Relaxed surfaces of NiCo3 (Pm-3m)

Miller indices refer to the conventional cell with roughly a = 3.5 Å. A slab's termination, or an adsorbate's site, needn't be the most stable one. Unless it was free, the lattice is the bulk crystal's, which may come from another functional.

A (111) slab (18 Co and 6 Ni atoms, net moment 37 μB), relaxed in r2SCAN:
24
Lattice="4.947 0 0 2.4735 4.2842 0 0 0 24.118" pbc="T T F"
Ni 0 0 7.002
Co 3.72 2.148 7.083
Co 6.174 2.148 7.083
Co 4.947 4.273 7.083
Co 1.233 0.712 9
Co 3.714 0.712 9
Co 2.474 2.86 9
Ni 4.947 2.856 9.051
Ni 2.474 1.428 11.03
Co 4.947 1.428 11.067
Co 3.71 3.57 11.067
Co 6.184 3.57 11.067
Ni 0 0 13.088
Co 2.474 0 13.051
Co 1.237 2.142 13.051
Co 3.71 2.142 13.051
Co 1.24 0.716 15.118
Co 3.707 0.716 15.118
Co 2.474 2.852 15.118
Ni 4.947 2.856 15.067
Co 4.947 1.439 17.035
Co 3.72 3.565 17.035
Co 6.174 3.565 17.035
Ni 2.474 1.428 17.116

A (221) slab (54 Co and 18 Ni atoms, net moment 113.6 μB), relaxed in r2SCAN:
72
Lattice="4.947 0 0 0 14.841 0 0 0 24.5142" pbc="T T F"
Co 1.243 1.171 7.159
Co 3.704 1.171 7.159
Ni 2.474 13.97 7.602
Co 2.474 6.546 7.72
Ni 0 6.604 7.659
Co 0 14.006 7.687
Co 1.226 4.572 8.24
Co 3.721 4.572 8.24
Co 1.223 11.968 8.257
Co 3.724 11.968 8.257
Co 0 2.498 8.716
Ni 2.474 2.526 8.704
Ni 0 9.875 8.742
Co 2.474 9.906 8.799
Co 1.243 0.409 9.332
Co 3.704 0.409 9.332
Co 1.242 7.855 9.293
Co 3.705 7.855 9.293
Co 0 5.784 9.914
Co 2.474 13.176 9.919
Ni 2.474 5.792 9.963
Ni 0 13.192 9.955
Co 1.237 3.721 10.499
Co 3.71 3.721 10.499
Co 1.236 11.108 10.489
Co 3.711 11.108 10.489
Ni 0 1.661 11.071
Co 2.474 1.676 11.089
Ni 2.474 9.045 11.081
Co 0 9.059 11.087
Co 1.235 7.019 11.678
Co 3.712 7.019 11.678
Co 1.237 14.444 11.691
Co 3.71 14.444 11.691
Ni 0 4.947 12.257
Co 2.474 4.947 12.257
Co 0 12.368 12.257
Ni 2.474 12.368 12.257
Co 1.235 2.875 12.836
Co 3.712 2.875 12.836
Co 1.237 10.291 12.823
Co 3.71 10.291 12.823
Co 0 0.835 13.427
Ni 2.474 0.849 13.433
Ni 0 8.233 13.443
Co 2.474 8.218 13.426
Co 1.237 6.173 14.015
Co 3.71 6.173 14.015
Co 1.236 13.627 14.025
Co 3.711 13.627 14.025
Co 0 4.11 14.6
Ni 2.474 4.102 14.551
Ni 0 11.543 14.559
Co 2.474 11.559 14.596
Co 1.242 2.039 15.221
Co 3.705 2.039 15.221
Co 1.243 9.485 15.183
Co 3.704 9.485 15.183
Co 2.474 14.829 15.715
Ni 0 0.019 15.772
Co 0 7.396 15.798
Ni 2.474 7.368 15.81
Co 1.226 5.322 16.274
Co 3.721 5.322 16.274
Co 1.223 12.767 16.258
Co 3.724 12.767 16.258
Co 2.474 3.348 16.794
Co 0 10.729 16.827
Ni 0 3.29 16.855
Ni 2.474 10.765 16.912
Co 1.243 8.723 17.355
Co 3.704 8.723 17.355

A (110) slab (15 Co and 5 Ni atoms, net moment 31.3 μB), relaxed in r2SCAN with the first 8 atoms held:
20
Lattice="3.4981 0 0 0 4.947 0 0 0 25.1508" pbc="T T F"
Co 1.749 1.237 10.72
Co 1.749 3.71 10.72
Ni 0 0 11.957
Co 0 2.474 11.957
Co 1.749 1.237 13.194
Co 1.749 3.71 13.194
Co 0 0 14.431
Ni 0 2.474 14.431
Ni 0 0 7.087
Co 0 2.474 7.167
Co 1.749 1.235 8.213
Co 1.749 3.712 8.213
Co 0 0 9.489
Ni 0 2.474 9.511
Co 1.749 1.227 15.657
Co 1.749 3.72 15.657
Ni 0 0 16.947
Co 0 2.474 16.934
Co 1.749 1.246 17.989
Co 1.749 3.701 17.989

A (211) slab (48 Co and 16 Ni atoms, net moment 101.5 μB), relaxed in r2SCAN:
64
Lattice="4.947 0 0 0 12.1176 0 0 0 25.4446" pbc="T T F"
Co 1.254 0.04 7.148
Co 3.693 0.04 7.148
Ni 0 2.03 7.739
Co 2.474 2.011 7.816
Ni 0 8.146 7.802
Co 2.474 8.109 7.882
Co 1.238 10.116 8.416
Co 3.709 10.116 8.416
Co 1.229 4.026 8.505
Co 3.718 4.026 8.505
Co 0 6.074 9.078
Ni 2.474 6.053 9.106
Co 0 0.012 9.163
Ni 2.474 12.112 9.193
Co 1.232 2.036 9.86
Co 3.715 2.036 9.86
Co 1.229 8.063 9.883
Co 3.718 8.063 9.883
Co 2.474 4.045 10.563
Ni 0 4.062 10.582
Ni 0 10.101 10.576
Co 2.474 10.083 10.575
Co 1.237 6.068 11.269
Co 3.71 6.068 11.269
Co 1.232 12.116 11.316
Co 3.715 12.116 11.316
Co 0 2.031 12.018
Ni 2.474 2.02 11.998
Co 0 8.084 12.025
Ni 2.474 8.081 12.026
Co 1.235 4.035 12.724
Co 3.712 4.035 12.724
Co 1.238 10.102 12.721
Co 3.709 10.102 12.721
Ni 0 0 13.446
Ni 0 6.056 13.419
Co 2.474 6.054 13.419
Co 2.474 12.107 13.427
Co 1.241 2.022 14.129
Co 3.706 2.022 14.129
Co 1.236 8.069 14.176
Co 3.711 8.069 14.176
Ni 2.474 4.036 14.869
Co 0 4.054 14.869
Co 0 10.092 14.881
Ni 2.474 10.075 14.862
Co 1.244 6.075 15.562
Co 3.703 6.075 15.562
Co 1.242 12.101 15.585
Co 3.705 12.101 15.585
Ni 0 2.025 16.251
Co 2.474 2.008 16.281
Ni 0 8.084 16.339
Co 2.474 8.063 16.367
Co 1.244 10.111 16.939
Co 3.703 10.111 16.939
Co 1.236 4.021 17.029
Co 3.711 4.021 17.029
Co 0 0.009 17.629
Co 0 6.028 17.563
Ni 2.474 5.991 17.643
Ni 2.474 12.108 17.705
Co 1.22 1.98 18.296
Co 3.727 1.98 18.296
